Relaxed point defects in Pb2TeO6 (P312)

Each is one defect in a periodic cell, named by the atoms that it adds and removes. Nearby atoms may have rearranged, and its site needn't be the most stable one. Unless it was free, the lattice is the bulk crystal's, which may come from another functional.

O in place of one Pb atom (O37Pb11Te6, charge +2, atomic moments summing to 1.8 μB), loosely relaxed in r2SCAN:
54
Lattice="8.2379 4.7561 0 0 9.5123 0 0 0 10.5954" pbc="T T T"
Pb 0.053 0.06 0.036
Pb 2.607 4.558 0.132
O 6.956 6.306 1.107
O 4.532 7.546 1.215
O 4.597 4.71 1.407
O 2.029 9.663 1.418
O 1.844 3.016 1.495
O 4.304 11.184 1.494
O 7.42 12.157 1.593
O 1.663 6.256 1.675
O 7.353 9.474 1.896
Te 5.481 6.204 2.248
Te 2.67 1.647 2.587
Pb 2.846 7.949 2.555
O 7.58 8.327 2.645
Pb 5.52 12.546 2.641
Te 0.115 6.325 2.918
O 6.438 7.944 3.255
O 6.299 4.914 3.437
O 1.119 1.667 3.636
O 4.162 6.551 3.608
O 3.452 9.695 3.649
O 3.641 2.898 3.734
O 1.014 7.797 3.75
O 6.704 11.27 3.948
O 0.721 5.004 4.052
Pb 0.124 0.217 5.146
Pb 2.701 4.665 5.248
Pb 5.441 9.612 5.445
O 1.827 2.895 6.921
O 4.826 4.892 6.915
O 7.081 6.471 6.885
O 4.583 7.655 6.924
O 2.058 9.664 6.906
O 4.343 11.211 6.949
O 7.373 12.432 6.942
O 1.582 6.415 6.986
O 7.494 9.69 7.014
Te 2.721 1.577 8.024
Pb 5.522 3.202 8.031
Te 5.495 6.323 8.019
Pb 2.746 7.9 8.033
Pb 8.211 7.926 8.026
Te 0 6.382 8.071
O 3.586 2.958 9.135
O 6.269 4.925 9.145
O 3.874 6.356 9.126
O 6.335 7.702 9.097
O 3.441 9.673 9.14
O 1.119 1.664 9.162
O 0.709 4.901 9.232
O 0.903 7.712 9.201
O 6.651 11.245 9.188
Pb 5.427 9.524 10.539

O in place of one Pb atom (O37Pb11Te6, charge +4, atomic moments summing to 1.8 μB), loosely relaxed in r2SCAN:
54
Lattice="8.2379 4.7561 0 0 9.5123 0 0 0 10.5954" pbc="T T T"
Pb 0.037 0.055 0.038
Pb 5.499 9.58 0.032
Pb 2.665 4.584 0.069
O 7.205 6.363 1.121
O 7.361 9.828 1.09
O 1.919 2.943 1.341
O 4.716 4.931 1.322
O 4.786 7.831 1.255
O 1.915 9.563 1.289
O 4.369 11.093 1.326
O 7.4 12.625 1.299
O 1.642 6.216 1.377
Te 5.692 6.365 2.241
Te 8.115 11.088 2.274
Te 2.656 1.582 2.456
Pb 5.407 3.21 2.485
Pb 2.8 7.84 2.457
O 7.959 8.212 2.931
O 6.349 4.988 3.435
O 4.253 6.637 3.492
O 0.903 7.427 3.519
O 6.69 7.86 3.461
O 3.386 9.611 3.498
O 6.607 11.257 3.456
O 1.131 1.577 3.551
O 3.623 2.846 3.585
O 0.175 4.58 3.574
Pb 0.11 9.527 4.915
Pb 5.415 9.596 5.49
Pb 2.788 4.631 5.643
O 7.544 9.636 7.028
O 4.367 11.254 7.021
O 1.879 2.905 7.096
O 4.758 4.919 7.092
O 1.601 6.417 7.095
O 7.032 6.494 7.071
O 4.547 7.676 7.057
O 2.143 9.648 7.076
O 7.345 12.377 7.052
Pb 5.548 3.204 8.145
Te 8.217 11.065 8.135
Te 5.464 6.392 8.169
Pb 2.724 7.911 8.197
Pb 8.211 7.898 8.154
Te 2.804 11.077 8.152
O 3.639 2.959 9.248
O 0.762 4.883 9.247
O 6.565 11.093 9.249
O 1.143 1.582 9.258
O 6.308 4.952 9.269
O 3.852 6.363 9.295
O 0.808 7.746 9.294
O 6.285 7.833 9.267
O 3.617 9.671 9.292

O in place of one Pb atom (O37Pb11Te6, charge -2), loosely relaxed in r2SCAN:
54
Lattice="8.2379 4.7561 0 0 9.5123 0 0 0 10.5954" pbc="T T T"
Pb 2.764 4.753 0.006
Pb 5.476 9.543 0.009
O 8.03 13.176 0.779
O 7.254 12.201 1.347
O 6.945 6.513 1.533
O 4.52 7.74 1.518
O 7.568 9.569 1.546
O 2.121 9.744 1.529
O 1.912 2.96 1.614
O 4.65 5.001 1.629
O 1.622 6.305 1.64
O 4.37 11.241 1.552
Pb 8.226 7.795 2.607
Pb 2.637 7.992 2.572
Pb 5.508 3.249 2.688
Te 0.021 6.183 2.726
Te 5.407 6.444 2.669
Te 2.801 11.107 2.674
O 0.798 7.661 3.721
O 1.178 1.669 3.779
O 3.668 2.89 3.822
O 0.678 4.789 3.83
O 6.147 5.037 3.81
O 3.838 6.604 3.79
O 6.345 7.749 3.775
O 3.444 9.661 3.8
O 6.644 11.117 3.752
Pb 2.781 4.759 5.336
Pb 8.225 4.792 5.334
Pb 5.463 9.506 5.298
O 1.88 2.951 6.811
O 4.786 4.916 6.81
O 1.602 6.434 6.762
O 7.055 6.462 6.824
O 4.542 7.656 6.815
O 7.582 9.609 6.812
O 2.077 9.72 6.809
O 4.37 11.296 6.833
O 7.358 12.388 6.794
Te 2.784 1.641 7.938
Te 0.027 6.3 7.906
Te 5.446 6.356 7.943
Pb 0.006 3.119 7.993
Pb 5.567 3.215 8.005
Pb 2.695 7.968 7.961
O 1.231 1.739 9.047
O 0.711 4.878 9.048
O 0.901 7.597 9.008
O 6.318 7.731 9.004
O 3.52 9.704 9.002
O 6.659 11.139 8.996
O 3.687 2.943 9.074
O 6.132 4.969 9.06
O 3.858 6.478 9.054

O in place of one Pb atom (O37Pb11Te6, charge -4), loosely relaxed in r2SCAN:
54
Lattice="8.2379 4.7561 0 0 9.5123 0 0 0 10.5954" pbc="T T T"
Pb 2.616 4.588 0.165
Pb 8.179 4.906 0.151
Pb 5.66 9.454 0.206
O 6.984 6.361 1.412
O 4.559 7.648 1.423
O 2.083 9.608 1.42
O 7.231 12.434 1.382
O 1.959 2.864 1.477
O 4.686 4.887 1.473
O 1.536 6.437 1.46
O 4.358 11.103 1.526
O 7.512 9.674 1.603
Pb 5.381 3.182 2.544
Te 8.136 11.139 2.528
Te 2.642 1.551 2.597
Te 5.532 6.373 2.563
Pb 2.727 7.886 2.585
O 0.731 7.916 3.462
O 3.819 6.35 3.594
O 1.19 1.464 3.737
O 3.628 2.799 3.749
O 6.135 4.87 3.68
O 3.516 9.583 3.654
O 6.566 11.305 3.686
O 6.226 7.61 3.751
O 0.733 5.558 4.097
O 0.644 4.089 4.299
Pb 8.213 4.866 5.02
Pb 5.63 9.377 4.991
Pb 2.705 4.53 5.166
O 1.888 2.853 6.829
O 4.853 4.874 6.83
O 7.083 6.448 6.802
O 4.614 7.631 6.819
O 2.059 9.627 6.837
O 4.344 11.181 6.83
O 7.371 12.39 6.834
O 1.604 6.387 6.855
O 7.51 9.663 6.863
Pb 0.013 3.155 7.881
Te 5.508 6.315 7.936
Pb 2.759 7.883 7.945
Te 2.773 11.045 7.949
Pb 5.515 12.648 7.933
Te 0.007 6.325 7.952
O 1.174 1.698 9.036
O 6.212 4.885 9.048
O 3.929 6.413 9.041
O 6.419 7.62 9.038
O 3.658 2.866 9.056
O 0.658 4.865 9.063
O 0.908 7.628 9.062
O 3.459 9.626 9.061
O 6.667 11.207 9.078

O in place of one Pb atom (O37Pb11Te6, charge +1, atomic moments summing to 2.7 μB), loosely relaxed in r2SCAN:
54
Lattice="8.2379 4.7561 0 0 9.5123 0 0 0 10.5954" pbc="T T T"
Pb 0.054 0.073 0.037
Pb 2.599 4.578 0.147
O 7.031 6.327 1.2
O 4.551 7.528 1.266
O 4.716 4.719 1.462
O 2.047 9.616 1.48
O 1.837 2.9 1.569
O 4.331 11.162 1.556
O 7.415 12.205 1.648
O 1.615 6.301 1.751
O 7.344 9.511 1.939
Te 5.531 6.219 2.312
Te 2.696 1.6 2.632
Pb 2.849 7.914 2.604
O 7.59 8.355 2.693
Pb 5.523 12.576 2.687
Te 0.102 6.354 2.973
O 6.419 7.969 3.308
O 6.32 4.946 3.543
O 1.144 1.654 3.708
O 4.169 6.53 3.654
O 3.458 9.661 3.705
O 3.654 2.878 3.78
O 1.011 7.791 3.845
O 6.696 11.295 3.996
O 0.718 5.008 4.089
Pb 0.072 0.181 5.185
Pb 2.705 4.656 5.264
Pb 5.452 9.579 5.433
O 7.066 6.512 6.821
O 4.57 7.67 6.838
O 1.845 2.897 6.88
O 4.812 4.913 6.862
O 1.561 6.396 6.937
O 2.06 9.65 6.863
O 7.458 9.697 6.916
O 4.35 11.192 6.865
O 7.352 12.448 6.891
Pb 5.497 3.213 7.985
Te 5.485 6.363 7.958
Pb 2.728 7.882 7.979
Pb 8.217 7.948 7.974
Te 2.748 11.072 7.975
Te 8.193 11.122 8.01
O 6.341 7.721 9.044
O 1.129 1.661 9.088
O 3.621 2.888 9.076
O 0.605 4.915 9.149
O 6.256 4.954 9.072
O 3.903 6.418 9.065
O 0.88 7.693 9.133
O 3.444 9.641 9.093
O 6.612 11.261 9.132
Pb 5.418 9.509 10.511

O in place of one Pb atom (O37Pb11Te6, charge +5, atomic moments summing to 0.9 μB), loosely relaxed in r2SCAN:
54
Lattice="8.2379 4.7561 0 0 9.5123 0 0 0 10.5954" pbc="T T T"
Pb 2.732 4.691 0.029
Pb 8.233 4.784 0.041
Pb 5.511 9.546 0.043
O 7.124 6.32 1.099
O 7.425 9.713 1.072
O 1.921 3.038 1.168
O 4.65 4.896 1.308
O 1.704 6.224 1.292
O 4.748 7.847 1.3
O 1.835 9.655 1.286
O 7.424 12.546 1.315
O 4.356 11.076 1.358
Te 8.165 10.987 2.242
Te 2.61 1.717 2.339
Te 5.634 6.321 2.25
Pb 2.757 7.917 2.511
Pb 5.463 12.665 2.515
O 8.102 8.008 2.919
O 6.264 4.939 3.442
O 6.642 11.109 3.422
O 0.991 1.914 3.478
O 3.568 2.95 3.495
O 0.315 4.408 3.534
O 4.237 6.692 3.526
O 0.955 7.22 3.531
O 6.848 7.685 3.494
O 3.027 9.787 3.573
Pb 8.21 4.848 5.454
Pb 2.792 4.644 5.554
Pb 5.558 9.572 5.585
O 4.81 4.902 7.047
O 7.088 6.474 7.049
O 4.359 11.24 7.05
O 7.352 12.425 7.039
O 1.86 2.915 7.073
O 1.61 6.469 7.071
O 4.59 7.669 7.064
O 2.088 9.665 7.063
O 7.559 9.663 7.064
Te 0.017 6.362 8.14
Te 5.493 6.352 8.143
Te 2.768 11.1 8.149
Pb 0.005 3.173 8.205
Pb 2.753 7.928 8.179
Pb 5.521 12.697 8.161
O 1.121 1.582 9.249
O 0.839 4.93 9.242
O 6.31 7.782 9.238
O 6.611 11.125 9.244
O 3.602 3.011 9.259
O 6.317 4.927 9.25
O 3.857 6.329 9.273
O 0.826 7.788 9.28
O 3.579 9.688 9.271

O in place of one Pb atom (O37Pb11Te6, charge +3, atomic moments summing to 0.9 μB), loosely relaxed in r2SCAN:
54
Lattice="8.2379 4.7561 0 0 9.5123 0 0 0 10.5954" pbc="T T T"
Pb 5.504 9.573 0.038
Pb 0.045 0.079 0.052
Pb 2.652 4.575 0.079
O 7.169 6.388 1.153
O 7.358 9.812 1.151
O 4.702 4.934 1.347
O 4.753 7.821 1.268
O 1.949 9.578 1.35
O 1.951 2.922 1.354
O 1.639 6.211 1.413
O 4.386 11.09 1.375
O 7.397 12.598 1.351
Te 5.671 6.369 2.269
Te 8.116 11.073 2.324
Te 2.66 1.59 2.508
Pb 5.421 3.208 2.497
Pb 2.793 7.855 2.491
O 7.975 8.19 2.997
O 6.332 4.994 3.459
O 4.242 6.65 3.531
O 6.673 7.872 3.493
O 6.606 11.248 3.514
O 1.161 1.584 3.633
O 3.646 2.861 3.626
O 0.185 4.565 3.633
O 0.908 7.408 3.57
O 3.414 9.618 3.552
Pb 0.096 9.554 4.981
Pb 5.396 9.632 5.403
Pb 2.792 4.635 5.595
O 1.886 2.917 7.045
O 4.759 4.906 7.033
O 1.606 6.406 7.05
O 7.028 6.488 7.014
O 4.534 7.664 6.999
O 7.56 9.632 6.987
O 2.143 9.66 7.031
O 4.371 11.264 6.989
O 7.341 12.363 7.021
Te 5.449 6.384 8.114
Pb 8.208 7.895 8.112
Te 2.803 11.091 8.113
Te 8.229 11.054 8.101
Pb 5.552 12.716 8.128
Pb 2.722 7.913 8.157
O 1.157 1.613 9.213
O 3.641 2.966 9.223
O 0.756 4.869 9.226
O 6.278 4.96 9.221
O 3.847 6.365 9.249
O 0.819 7.716 9.247
O 6.282 7.816 9.217
O 6.581 11.089 9.226
O 3.595 9.678 9.255

O in place of one Pb atom (O37Pb11Te6, charge -1, atomic moments summing to 0.8 μB), loosely relaxed in r2SCAN:
54
Lattice="8.2379 4.7561 0 0 9.5123 0 0 0 10.5954" pbc="T T T"
O 8.082 13.271 0.773
O 7.329 12.355 1.397
O 6.998 6.499 1.505
O 4.551 7.696 1.484
O 7.559 9.647 1.547
O 2.138 9.725 1.538
O 1.911 2.96 1.632
O 4.718 4.944 1.571
O 1.624 6.337 1.609
O 4.378 11.269 1.596
Te 5.449 6.407 2.623
Pb 8.224 7.829 2.598
Pb 2.707 7.974 2.583
Pb 5.412 3.254 2.708
Te 0.061 6.218 2.713
Te 2.77 11.096 2.705
O 6.181 4.952 3.739
O 3.879 6.529 3.742
O 0.85 7.66 3.716
O 6.65 11.267 3.651
O 1.146 1.656 3.776
O 0.627 4.818 3.847
O 6.358 7.697 3.76
O 3.448 9.653 3.815
O 3.632 2.882 3.862
Pb 5.461 9.475 5.347
Pb 2.752 4.768 5.38
Pb 8.236 4.781 5.364
O 1.88 2.942 6.816
O 4.773 4.922 6.793
O 1.582 6.436 6.797
O 7.047 6.469 6.819
O 4.529 7.672 6.808
O 7.564 9.602 6.843
O 2.065 9.705 6.824
O 4.369 11.262 6.842
O 7.345 12.372 6.807
Te 2.777 1.632 7.942
Te 0.006 6.293 7.936
Te 5.437 6.359 7.929
Pb 0.004 3.107 8.004
Pb 5.55 3.216 7.992
Pb 2.671 7.962 7.985
O 6.123 4.967 9.043
O 3.845 6.472 9.039
O 0.871 7.595 9.04
O 6.303 7.729 9.002
O 3.506 9.693 9.015
O 6.64 11.151 9.028
O 1.225 1.73 9.056
O 3.681 2.938 9.073
O 0.697 4.87 9.073
Pb 5.46 9.51 10.545
Pb 2.75 4.735 10.553

O in place of one Pb atom (O37Pb11Te6, charge -3, atomic moments summing to 0.9 μB), loosely relaxed in r2SCAN:
54
Lattice="8.2379 4.7561 0 0 9.5123 0 0 0 10.5954" pbc="T T T"
Pb 8.191 4.971 0.131
Pb 5.586 9.437 0.143
Pb 2.643 4.566 0.153
O 1.559 6.447 1.44
O 6.977 6.352 1.431
O 7.488 9.741 1.421
O 7.269 12.533 1.433
O 1.974 2.883 1.523
O 4.69 4.861 1.519
O 4.542 7.625 1.455
O 2.026 9.627 1.508
O 4.364 11.093 1.601
Te 8.139 11.139 2.418
Pb 5.402 3.16 2.605
Te 5.524 6.349 2.583
Pb 2.734 7.891 2.613
Te 2.64 1.577 2.661
O 0.903 4.987 3.644
O 3.814 6.335 3.643
O 0.803 7.673 3.604
O 6.136 4.856 3.724
O 3.461 9.59 3.714
O 6.659 11.201 3.663
O 1.176 1.556 3.799
O 3.644 2.837 3.82
O 6.214 7.605 3.758
O 0.132 4.302 4.515
Pb 5.597 9.37 5.018
Pb 0.009 0.114 5.069
Pb 2.921 4.661 5.292
O 1.899 2.899 6.818
O 4.849 4.866 6.781
O 1.593 6.416 6.795
O 7.085 6.461 6.775
O 4.595 7.617 6.761
O 2.054 9.661 6.816
O 4.348 11.216 6.815
O 7.365 12.388 6.839
O 7.501 9.666 6.868
Pb 0.02 3.164 7.885
Te 0.023 6.328 7.949
Te 5.497 6.329 7.897
Pb 2.753 7.907 7.916
Te 2.778 11.076 7.926
Pb 5.53 12.64 7.95
O 1.188 1.729 9.029
O 0.704 4.875 9.032
O 6.199 4.904 9.005
O 3.921 6.422 8.994
O 0.928 7.633 9.042
O 6.405 7.633 9.005
O 3.45 9.643 9.032
O 3.673 2.877 9.056
O 6.691 11.204 9.089

O in place of one Te atom (O37Pb12Te5, charge +2, atomic moments summing to 1.8 μB), loosely relaxed in r2SCAN:
54
Lattice="8.2379 4.7561 0 0 9.5123 0 0 0 10.5954" pbc="T T T"
Pb 2.705 4.79 0.044
Pb 5.576 9.589 0.037
Pb 8.185 14.131 0.029
O 1.954 3.143 1.147
O 1.737 9.526 1.082
O 7.199 6.284 1.222
O 4.554 10.952 1.21
O 4.665 4.956 1.33
O 1.584 6.416 1.29
O 4.759 7.823 1.285
O 7.475 9.66 1.307
O 7.296 12.474 1.352
Pb 2.718 8.083 2.242
Pb 0.236 3.103 2.295
Te 5.576 6.345 2.391
Te 8.201 11.098 2.453
Pb 5.23 12.525 2.476
O 6.628 7.593 3.416
O 2.477 10.834 3.414
O 0.755 4.902 3.484
O 6.176 4.882 3.47
O 3.954 6.662 3.452
O 0.901 7.663 3.504
O 6.674 11.214 3.603
O 1.17 1.595 3.841
O 3.843 3.184 3.982
O 2.912 9.651 3.95
Pb 2.901 4.925 4.94
Pb 8.061 13.984 5.095
Pb 5.602 9.637 5.5
O 1.529 6.52 7.003
O 2.092 9.633 7.04
O 7.521 9.638 7.001
O 7.237 12.355 6.968
O 1.903 2.868 7.064
O 4.853 4.964 7.081
O 7.091 6.5 7.078
O 4.629 7.7 7.069
O 4.378 11.162 7.058
Pb 0.075 3.151 8.118
Pb 5.448 3.199 8.126
Pb 2.735 7.913 8.111
Te 8.198 11.102 8.077
Te 5.527 6.398 8.165
Te 2.762 11.049 8.151
O 1.111 1.541 9.247
O 3.603 2.961 9.246
O 0.758 4.947 9.194
O 0.763 7.759 9.201
O 6.595 11.128 9.215
O 6.328 4.919 9.287
O 3.869 6.391 9.268
O 6.37 7.832 9.286
O 3.586 9.629 9.253

O in place of one Te atom (O37Pb12Te5, charge +4), loosely relaxed in r2SCAN:
54
Lattice="8.2379 4.7561 0 0 9.5123 0 0 0 10.5954" pbc="T T T"
Pb 2.68 4.807 0.014
Pb 8.219 14.134 0.017
O 1.917 3.186 1.075
O 1.744 9.57 1.112
O 4.536 10.932 1.142
O 7.172 6.217 1.224
O 1.618 6.423 1.233
O 4.578 4.911 1.286
O 4.77 7.813 1.269
O 7.458 9.674 1.294
O 7.345 12.488 1.293
Pb 0.183 3.12 2.241
Pb 2.743 8.111 2.21
Te 5.526 6.304 2.36
Te 8.236 11.122 2.41
Pb 5.254 12.477 2.369
O 2.566 1.496 3.311
O 3.908 6.659 3.418
O 6.635 7.478 3.411
O 6.006 4.782 3.455
O 0.759 4.913 3.451
O 0.957 7.673 3.477
O 6.705 11.286 3.549
O 1.306 1.779 3.822
O 3.659 2.931 3.848
O 3.028 9.87 3.873
Pb 2.75 4.933 4.91
Pb 8.025 13.938 5.097
Pb 5.566 9.582 5.654
O 1.547 6.507 6.997
O 7.256 12.354 6.973
O 1.923 2.872 7.129
O 4.851 4.962 7.136
O 7.084 6.5 7.135
O 4.635 7.697 7.142
O 2.123 9.643 7.084
O 7.53 9.621 7.054
O 4.394 11.165 7.134
Pb 2.733 7.911 8.133
Te 8.22 11.101 8.088
Pb 0.085 3.141 8.151
Pb 5.467 3.202 8.164
Te 5.529 6.379 8.226
Te 2.777 11.054 8.217
O 0.813 4.953 9.22
O 0.779 7.763 9.206
O 6.622 11.123 9.231
O 1.109 1.526 9.291
O 3.605 3 9.311
O 6.347 4.913 9.338
O 3.827 6.353 9.323
O 6.369 7.827 9.343
O 3.603 9.623 9.306
Pb 5.586 9.566 10.591

O in place of one Te atom (O37Pb12Te5, charge -2, atomic moments summing to 1.8 μB), loosely relaxed in r2SCAN:
54
Lattice="8.2379 4.7561 0 0 9.5123 0 0 0 10.5954" pbc="T T T"
Pb 0.436 0.347 0.215
Pb 2.906 4.115 0.263
Pb 4.924 9.778 0.264
O 2.546 9.186 0.948
O 1.275 2.651 0.959
O 4.387 11.849 1.106
O 1.512 6.252 1.613
O 7.328 9.755 1.692
O 7.379 12.556 1.728
O 4.73 5.138 1.765
O 7.143 6.315 1.819
O 4.844 7.859 1.897
Pb 0.083 3.23 2.517
Pb 2.73 7.816 2.456
Pb 5.37 3.226 2.699
Te 8.168 11.13 2.724
Te 5.575 6.399 2.911
O 2.441 10.773 3.299
O 0.67 4.881 3.828
O 0.962 7.633 3.791
O 1.245 1.602 3.894
O 3.613 3.337 3.909
O 3.007 9.706 3.908
O 6.613 11.276 3.894
O 6.108 4.904 4.002
O 3.901 6.652 3.959
O 6.637 7.628 3.984
Pb 2.85 4.834 5.234
Pb 5.608 9.466 5.297
Pb 8.158 14.107 5.325
O 1.818 2.898 6.664
O 1.578 6.411 6.739
O 2.089 9.591 6.674
O 7.497 9.62 6.743
O 4.369 11.243 6.681
O 7.325 12.351 6.745
O 4.747 4.895 6.83
O 7.055 6.39 6.82
O 4.621 7.642 6.833
Te 2.75 11.07 7.705
Pb 2.746 7.877 7.932
Pb 8.204 7.882 7.907
Te 8.223 11.047 7.889
Pb 5.508 12.668 7.939
Te 5.482 6.321 7.978
O 1.185 1.614 8.846
O 3.583 2.862 8.886
O 0.707 4.86 8.939
O 0.863 7.649 8.937
O 3.454 9.698 8.87
O 6.163 4.866 9.046
O 6.632 11.144 8.965
O 3.895 6.446 9.059
O 6.402 7.62 9.06

O in place of one Te atom (O37Pb12Te5, charge -4), loosely relaxed in r2SCAN:
54
Lattice="8.2379 4.7561 0 0 9.5123 0 0 0 10.5954" pbc="T T T"
Pb 2.619 4.673 0.147
Pb 0.028 9.425 0.117
Pb 5.494 9.477 0.125
O 2.073 9.155 0.863
O 1.559 3.05 1.094
O 4.647 7.59 1.365
O 1.479 6.304 1.511
O 7.096 6.414 1.535
O 4.768 4.885 1.65
O 7.395 9.632 1.658
O 7.218 12.385 1.656
O 4.418 11.052 1.794
Pb 2.683 7.982 2.382
Pb 0.234 3.031 2.642
Te 5.516 6.406 2.611
O 3.307 10.772 2.661
Te 8.188 11.038 2.691
Pb 5.41 3.193 2.923
O 3.641 9.656 3.504
O 6.352 7.794 3.642
O 3.87 6.591 3.658
O 0.902 7.688 3.659
O 0.727 4.9 3.766
O 6.251 5.075 3.798
O 6.73 11.199 3.943
O 0.914 1.817 4.13
O 4.049 3.177 4.406
Pb 0.011 0.147 5.152
Pb 2.834 4.815 5.178
Pb 5.537 9.5 5.186
O 4.77 4.964 6.809
O 7.044 6.528 6.805
O 4.555 7.686 6.793
O 2.087 9.677 6.789
O 1.901 2.96 6.896
O 1.513 6.473 6.888
O 7.498 9.648 6.868
O 4.361 11.191 6.865
O 7.272 12.377 6.852
Pb 5.45 3.213 7.928
Te 5.455 6.396 7.918
Te 2.764 11.085 7.936
Pb 0.02 3.16 7.965
Pb 2.69 7.933 7.962
Te 8.165 11.102 7.979
O 1.137 1.605 8.993
O 6.137 4.957 9.005
O 3.894 6.518 9.035
O 6.37 7.697 9.045
O 3.472 9.651 9.009
O 3.634 2.871 9.087
O 0.622 4.916 9.101
O 0.823 7.674 9.072
O 6.603 11.241 9.106

O in place of one Te atom (O37Pb12Te5, charge -6), loosely relaxed in r2SCAN:
54
Lattice="8.2379 4.7561 0 0 9.5123 0 0 0 10.5954" pbc="T T T"
Pb 2.941 4.179 0.291
Pb 0.529 0.423 0.388
Pb 4.882 9.716 0.497
O 2.646 9.085 0.676
O 1.19 2.784 0.866
O 4.421 11.935 0.901
O 4.651 7.513 1.578
O 7.043 6.362 1.71
O 4.714 4.923 1.8
O 1.593 6.496 1.774
O 7.436 9.796 1.774
O 7.35 12.538 1.894
Pb 0.089 3.18 2.574
Pb 2.774 8.251 2.63
O 1.42 10.141 2.668
Te 5.479 6.343 2.796
Pb 5.264 12.512 2.751
Te 0.029 6.398 2.853
O 4.265 9.722 3.126
O 0.914 1.46 3.749
O 3.601 3.172 3.92
O 0.751 4.858 3.87
O 3.929 6.691 3.934
O 6.499 7.668 3.851
O 6.081 4.92 3.966
O 0.983 7.632 4.024
O 6.694 11.241 4.041
Pb 5.412 9.448 5.009
Pb 8.062 4.668 5.244
Pb 2.917 4.837 5.167
O 1.743 2.867 6.623
O 2.161 9.589 6.638
O 4.366 11.351 6.668
O 4.866 4.88 6.892
O 1.594 6.5 6.92
O 7.059 6.451 6.882
O 4.573 7.598 6.91
O 7.571 9.688 6.86
O 7.347 12.411 6.91
Te 2.746 1.595 7.66
Te 0.021 6.333 8.012
Te 5.487 6.325 8.036
Pb 8.219 7.946 7.967
Pb 5.514 12.66 8.048
Pb 2.757 7.92 8.08
O 1.194 1.594 8.817
O 3.502 2.968 8.831
O 3.552 9.783 8.813
O 0.729 4.888 9.083
O 6.165 4.892 9.146
O 3.909 6.42 9.141
O 6.408 7.634 9.112
O 0.873 7.68 9.119
O 6.657 11.171 9.096

O in place of one Te atom (O37Pb12Te5, charge +3, atomic moments summing to 0.9 μB), loosely relaxed in r2SCAN:
54
Lattice="8.2379 4.7561 0 0 9.5123 0 0 0 10.5954" pbc="T T T"
Pb 2.682 4.797 0.031
Pb 5.585 9.567 0.006
Pb 8.213 14.137 0.022
O 1.89 3.156 1.083
O 1.739 9.573 1.128
O 4.543 10.942 1.162
O 4.6 4.92 1.326
O 7.17 6.226 1.258
O 1.602 6.428 1.278
O 4.769 7.811 1.296
O 7.46 9.678 1.325
O 7.331 12.487 1.331
Pb 2.737 8.113 2.237
Pb 0.186 3.115 2.273
Te 5.531 6.312 2.401
Te 8.226 11.122 2.449
Pb 5.247 12.489 2.405
O 2.553 1.481 3.357
O 6.629 7.503 3.45
O 6.023 4.8 3.502
O 0.751 4.911 3.483
O 3.916 6.665 3.457
O 0.939 7.683 3.511
O 6.693 11.276 3.59
O 1.294 1.762 3.871
O 3.675 2.974 3.879
O 3.021 9.847 3.907
Pb 2.776 4.924 4.949
Pb 8.026 13.966 5.118
Pb 5.583 9.579 5.587
O 1.552 6.5 6.979
O 2.121 9.631 7.04
O 7.535 9.627 7.012
O 7.26 12.36 6.958
O 1.915 2.867 7.074
O 4.859 4.957 7.09
O 7.094 6.493 7.093
O 4.644 7.696 7.091
O 4.396 11.161 7.082
Pb 0.086 3.14 8.127
Pb 5.463 3.199 8.142
Pb 2.744 7.909 8.113
Te 8.22 11.099 8.067
Te 5.533 6.38 8.184
Te 2.775 11.048 8.164
O 1.115 1.525 9.246
O 0.79 4.947 9.195
O 0.786 7.755 9.187
O 6.62 11.125 9.209
O 3.602 2.977 9.262
O 6.334 4.914 9.306
O 3.854 6.37 9.281
O 6.378 7.82 9.306
O 3.596 9.624 9.268

O in place of one Te atom (O37Pb12Te5, charge +1, atomic moments summing to 0.9 μB), loosely relaxed in r2SCAN:
54
Lattice="8.2379 4.7561 0 0 9.5123 0 0 0 10.5954" pbc="T T T"
Pb 5.586 9.585 0.041
Pb 8.187 14.132 0.039
Pb 2.695 4.765 0.061
O 1.875 3.107 1.146
O 1.742 9.51 1.117
O 4.577 10.987 1.192
O 7.196 6.29 1.253
O 1.569 6.411 1.344
O 4.764 7.828 1.308
O 7.458 9.675 1.336
O 4.69 4.968 1.363
O 7.293 12.482 1.395
Pb 0.223 3.106 2.328
Pb 2.713 8.066 2.272
Te 5.579 6.344 2.424
Pb 5.233 3.028 2.493
Te 8.196 11.101 2.489
O 6.619 7.618 3.443
O 2.475 10.826 3.443
O 0.716 4.898 3.52
O 6.195 4.903 3.514
O 3.966 6.672 3.483
O 0.89 7.666 3.55
O 6.663 11.22 3.637
O 1.191 1.604 3.896
O 3.871 3.194 4.006
O 2.917 9.652 3.98
Pb 2.919 4.9 4.992
Pb 8.061 13.993 5.119
Pb 5.616 9.617 5.454
O 1.902 2.854 7.005
O 4.867 4.963 7.025
O 1.527 6.512 6.997
O 7.103 6.508 7.034
O 4.631 7.694 7.006
O 2.097 9.614 7.001
O 7.518 9.646 6.97
O 4.38 11.159 7.01
O 7.237 12.363 6.967
Pb 0.089 3.151 8.093
Pb 5.435 3.208 8.106
Te 5.529 6.404 8.117
Pb 2.743 7.903 8.095
Te 2.764 11.038 8.102
Te 8.194 11.097 8.067
O 1.124 1.536 9.207
O 3.593 2.942 9.198
O 0.722 4.937 9.18
O 3.905 6.417 9.224
O 0.764 7.749 9.196
O 6.379 7.833 9.244
O 3.586 9.627 9.218
O 6.585 11.133 9.2
O 6.316 4.932 9.251
